Relaxed point defects in MnFe6Co5 (Cmmm)

Each is one defect in a periodic cell, named by the atoms that it adds and removes. Nearby atoms may have rearranged, and its site needn't be the most stable one. Unless it was free, the lattice is the bulk crystal's, which may come from another functional.

One interstitial B atom (BCo30Fe36Mn6, net moment 174.5 μB), relaxed in r2SCAN with the lattice free:
73
Lattice="6.0388 -6.0423 5.7529 6.0388 -6.0423 -5.7529 6.0388 6.0423 -5.7529" pbc="T T T"
Co 14.092 -2.059 -8.695
Co 12.032 0 -8.702
Co 10.065 -2.016 -8.633
Fe 10.081 -3.988 -7.196
Fe 14.092 -4.001 -7.222
Fe 8.054 -2.016 -7.197
Fe 12.085 -2.03 -7.228
Fe 10.081 0 -7.23
Fe 8.054 2.016 -7.197
Co 8.054 -4.019 -5.759
Co 12.093 -4.026 -5.759
Co 16.091 -4.026 -5.759
Co 10.078 -1.99 -5.759
Co 14.092 -2.024 -5.759
Mn 8.054 0 -5.759
Co 10.078 1.99 -5.759
Co 8.054 4.019 -5.759
Fe 8.054 -6.042 -4.371
Fe 12.111 -6.042 -4.296
Fe 16.074 -6.042 -4.296
Fe 6.026 -3.988 -4.323
Fe 10.081 -3.988 -4.323
Fe 14.092 -4.001 -4.296
Fe 8.054 -2.016 -4.321
Fe 12.085 -2.03 -4.29
Fe 6.026 0 -4.288
Fe 10.081 0 -4.288
Fe 8.054 2.016 -4.321
Fe 6.026 3.988 -4.323
Co 12.081 -8.058 -2.881
Co 10.114 -6.042 -2.949
Co 14.092 -6.042 -2.876
Co 4.026 -4.026 -2.881
Co 8.054 -3.984 -2.942
Co 12.081 -4.026 -2.881
Co 6.043 -2.016 -2.885
Co 10.065 -2.016 -2.885
Co 8.054 0 -2.889
Co 6.043 2.016 -2.885
Co 14.092 -2.059 -2.823
Co 4.075 0 -2.816
Co 12.032 0 -2.816
Fe 8.054 -6.042 -1.84
Fe 10.061 -8.072 -1.476
Fe 12.064 -6.042 -1.477
Fe 6.046 -4.012 -1.476
Fe 10.061 -4.012 -1.476
Fe 8.054 -2.041 -1.469
Fe 6.072 0 -1.47
Fe 10.035 0 -1.47
Fe 12.064 -10.03 -1.443
Fe 4.043 -2.054 -1.443
Fe 12.064 -2.054 -1.443
Fe 2.015 0 -1.395
Co 12.068 -8.033 -0.006
Mn 6.067 -6.042 -0.006
B 8.054 -6.042 -0.006
Mn 10.04 -6.042 -0.006
Co 12.068 -4.052 -0.006
Co 8.054 -4.018 -0.006
Co 6.054 -2.016 -0.006
Co 10.053 -2.016 -0.006
Mn 4.065 0 -0.006
Mn 8.054 0 -0.006
Mn 12.042 0 -0.006
Fe 4.043 -2.054 1.43
Fe 10.061 -8.072 1.463
Fe 6.046 -4.012 1.463
Fe 10.061 -4.012 1.463
Fe 8.054 -2.041 1.457
Fe 8.054 -6.042 1.827
Co 4.026 -4.026 2.868
Co 8.054 -3.984 2.93
